Relaxed surfaces of Y4CO3 (Pm-3m)

Miller indices refer to the conventional cell with roughly a = 4.9 Å. A slab's termination, or an adsorbate's site, needn't be the most stable one. Unless it was free, the lattice is the bulk crystal's, which may come from another functional.

A (100) slab (3 C, 9 O and 12 Y atoms), relaxed in r2SCAN with the first 8 atoms held:
24
Lattice="4.8749 0 0 0 4.8749 0 0 0 27.4873" pbc="T T F"
Y 0 0 12.525
O 2.437 0 12.525
O 0 2.437 12.525
Y 2.437 2.437 12.525
O 0 0 14.962
Y 2.437 0 14.962
Y 0 2.437 14.962
C 2.437 2.437 14.962
Y 0 0 7.747
O 2.437 0 7.7
O 0 2.437 7.7
Y 2.437 2.437 7.706
C 2.437 2.437 10.02
O 0 0 10.077
Y 2.437 0 10.101
Y 0 2.437 10.101
Y 0 0 17.357
Y 2.437 2.437 17.408
O 2.437 0 17.454
O 0 2.437 17.454
O 0 0 19.686
Y 2.437 0 19.807
Y 0 2.437 19.807
C 2.437 2.437 19.832

A (310) slab (7 C, 21 O and 28 Y atoms), relaxed in r2SCAN with the first 20 atoms held:
56
Lattice="4.8749 0 0 0 15.4158 0 0 0 26.0911" pbc="T T F"
Y 0 1.542 11.504
O 2.437 1.542 11.504
Y 0 9.249 11.504
C 2.437 9.249 11.504
O 0 6.937 12.275
Y 2.437 6.937 12.275
O 0 14.645 12.275
Y 2.437 14.645 12.275
Y 0 4.625 13.046
C 2.437 4.625 13.046
Y 0 12.333 13.046
O 2.437 12.333 13.046
O 0 2.312 13.816
Y 2.437 2.312 13.816
O 0 10.02 13.816
Y 2.437 10.02 13.816
Y 0 0 14.587
C 2.437 0 14.587
Y 0 7.708 14.587
O 2.437 7.708 14.587
Y 2.437 12.866 7.684
O 0 12.714 7.829
Y 0 2.971 8.35
C 2.437 2.967 8.494
Y 0 10.654 8.543
O 2.437 10.765 8.51
Y 2.437 0.823 9.224
O 0 8.434 9.259
Y 2.437 8.464 9.289
O 0 0.865 9.36
C 2.437 13.818 9.758
Y 0 13.886 9.844
Y 0 6.252 10.004
O 2.437 6.271 10.064
Y 2.437 3.944 10.61
O 0 3.841 10.663
O 0 11.562 10.714
Y 2.437 11.564 10.786
Y 2.437 5.395 15.339
O 0 5.415 15.409
O 0 13.141 15.46
Y 2.437 13.052 15.46
C 2.437 10.688 16.075
Y 0 3.026 16.163
O 2.437 3.124 16.227
Y 0 10.717 16.168
O 0 0.67 16.808
Y 2.437 0.748 16.831
O 0 8.425 16.786
Y 2.437 8.466 16.857
O 2.437 14.074 17.513
Y 0 6.189 17.627
C 2.437 6.099 17.676
Y 0 14 17.684
O 0 4.002 18.178
Y 2.437 3.967 18.399

A (310) slab (7 C, 21 O and 28 Y atoms), relaxed in r2SCAN with the first 24 atoms held:
56
Lattice="4.8749 0 0 0 15.4158 0 0 0 25.3203" pbc="T T F"
O 0 6.937 10.733
Y 2.437 6.937 10.733
O 0 14.645 10.733
Y 2.437 14.645 10.733
Y 0 4.625 11.504
C 2.437 4.625 11.504
Y 0 12.333 11.504
O 2.437 12.333 11.504
O 0 2.312 12.275
Y 2.437 2.312 12.275
O 0 10.02 12.275
Y 2.437 10.02 12.275
Y 0 0 13.046
C 2.437 0 13.046
Y 0 7.708 13.046
O 2.437 7.708 13.046
O 0 5.396 13.816
Y 2.437 5.396 13.816
O 0 13.103 13.816
Y 2.437 13.103 13.816
Y 0 3.083 14.587
O 2.437 3.083 14.587
Y 0 10.791 14.587
C 2.437 10.791 14.587
Y 2.437 0.675 7.686
Y 2.437 8.309 7.667
O 0 8.118 7.821
O 0 0.621 7.905
Y 0 13.854 8.423
C 2.437 13.963 8.439
Y 0 6.055 8.511
O 2.437 6.18 8.497
Y 2.437 3.905 9.247
Y 2.437 11.62 9.173
O 0 3.87 9.301
O 0 11.662 9.364
C 2.437 9.236 9.759
Y 0 9.287 9.841
O 2.437 1.531 9.853
Y 0 1.616 9.919
O 0 0.795 15.432
O 0 8.509 15.44
Y 2.437 0.699 15.482
Y 2.437 8.445 15.465
O 2.437 13.803 16.011
C 2.437 6.11 16.06
Y 0 13.815 16.082
Y 0 6.103 16.156
O 0 3.793 16.771
Y 2.437 11.609 16.797
Y 2.437 3.851 16.87
O 0 11.541 16.853
O 2.437 9.512 17.532
C 2.437 1.683 17.604
Y 0 9.405 17.626
Y 0 1.654 17.722

A (211) slab (6 C, 18 O and 24 Y atoms), relaxed in r2SCAN:
48
Lattice="6.8942 0 0 0 8.4436 0 0 0 27.2411" pbc="T T F"
Y 5.141 8.191 7.756
O 1.671 3.9 7.989
Y 0.062 2.713 8.634
Y 3.386 2.775 8.673
C 6.746 7.081 8.729
O 3.601 7.067 8.907
Y 1.778 5.706 9.25
O 5.107 1.264 9.67
Y 5.226 5.599 9.692
O 1.778 1.469 9.815
O 0.016 4.189 10.645
C 3.432 4.194 10.562
Y 0.038 8.419 10.631
Y 3.427 8.441 10.68
Y 5.152 2.802 11.631
O 1.726 7.033 11.605
O 5.178 7.003 11.645
Y 1.701 2.861 11.66
O 3.439 1.42 12.645
C 6.882 1.415 12.63
Y 0.013 5.625 12.621
Y 3.429 5.625 12.599
Y 1.73 0.02 13.628
O 1.727 4.225 13.637
O 5.174 4.218 13.604
Y 5.177 8.423 13.613
Y 3.46 2.819 14.62
Y 6.876 2.818 14.643
C 3.435 7.029 14.612
O 6.886 7.024 14.596
O 1.731 1.441 15.596
O 5.173 1.411 15.636
Y 1.705 5.641 15.61
Y 5.148 5.582 15.581
Y 3.485 0.024 16.61
Y 6.874 0.002 16.561
O 3.463 4.254 16.596
C 6.879 4.25 16.679
O 5.225 6.975 17.427
Y 1.779 2.845 17.549
O 1.66 7.18 17.571
Y 5.225 2.737 17.991
O 0.154 1.377 18.334
C 3.299 1.362 18.512
Y 3.509 5.731 18.607
Y 6.833 5.669 18.568
O 5.118 4.543 19.252
Y 1.694 0.253 19.485

A (210) slab (5 C, 15 O and 20 Y atoms), relaxed in r2SCAN with the first 16 atoms held:
40
Lattice="4.8749 0 0 0 10.9006 0 0 0 25.1106" pbc="T T F"
O 0 0 10.92
Y 2.437 0 10.92
Y 0 5.45 10.92
C 2.437 5.45 10.92
O 0 3.27 12.01
Y 2.437 3.27 12.01
Y 0 8.721 12.01
O 2.437 8.721 12.01
Y 0 1.09 13.1
C 2.437 1.09 13.1
O 0 6.54 13.1
Y 2.437 6.54 13.1
Y 0 4.36 14.19
O 2.437 4.36 14.19
O 0 9.811 14.19
Y 2.437 9.811 14.19
Y 2.437 1.004 7.693
Y 0 6.417 7.658
O 2.437 6.367 7.826
O 0 1.031 7.911
Y 0 9.841 8.725
Y 2.437 4.4 8.812
O 0 4.466 8.823
C 2.437 9.957 8.754
O 2.437 2.154 9.737
Y 2.437 7.653 9.739
Y 0 2.232 9.795
O 0 7.578 9.761
O 0 2.248 15.289
Y 2.437 2.164 15.375
Y 0 7.61 15.392
C 2.437 7.686 15.467
O 0 5.337 16.218
Y 0 0.055 16.302
O 2.437 10.789 16.274
Y 2.437 5.393 16.363
O 0 9.01 17.253
C 2.437 3.357 17.378
Y 2.437 8.873 17.419
Y 0 3.42 17.543

A (110) slab (3 C, 9 O and 12 Y atoms), relaxed in r2SCAN:
24
Lattice="4.8749 0 0 0 6.8942 0 0 0 25.6413" pbc="T T F"
Y 2.437 5.138 7.801
O 0 5.076 7.925
C 2.437 6.748 9.331
Y 0 6.868 9.329
Y 0 3.496 9.447
O 2.437 3.6 9.439
Y 2.437 1.742 11.03
O 0 1.712 11.065
O 0 5.208 11.108
Y 2.437 5.209 11.156
Y 0 0.045 12.821
O 2.437 0.046 12.821
Y 0 3.425 12.821
C 2.437 3.412 12.821
O 0 5.208 14.533
Y 2.437 5.209 14.485
O 0 1.712 14.576
Y 2.437 1.742 14.611
Y 0 3.496 16.195
O 2.437 3.6 16.202
C 2.437 6.748 16.31
Y 0 6.868 16.312
O 0 5.076 17.717
Y 2.437 5.138 17.841
